Relaxed crystal structures

LuVO4 (Cmcm), relaxed in r2SCAN+U:
{"group": "Cmcm", "cell": {"a": 5.767, "b": 8.595, "c": 6.923}, "sites": [["Lu", "4a", 0, 0, 0], ["V", "4c", 0, 0.3626, 0.25], ["O", "8f", 0, 0.2514, 0.0528], ["O", "8g", 0.2561, 0.4745, 0.25]]}

VSbO4 (Cmcm), relaxed in r2SCAN+U:
{"group": "Cmcm", "cell": {"a": 5.852, "b": 8.706, "c": 7.149}, "sites": [["Sb", "4a", 0, 0, 0], ["V", "4c", 0, 0.3611, 0.25], ["O", "8f", 0, 0.2501, 0.0578], ["O", "8g", 0.2522, 0.4723, 0.25]]}

InVO4 (Cmcm), relaxed in PBEsol:
{"group": "Cmcm", "cell": {"a": 5.736, "b": 8.55, "c": 6.642}, "sites": [["In", "4a", 0, 0, 0], ["V", "4c", 0, 0.359, 0.25], ["O", "8f", 0, 0.2472, 0.0459], ["O", "8g", 0.2569, 0.4745, 0.25]]}
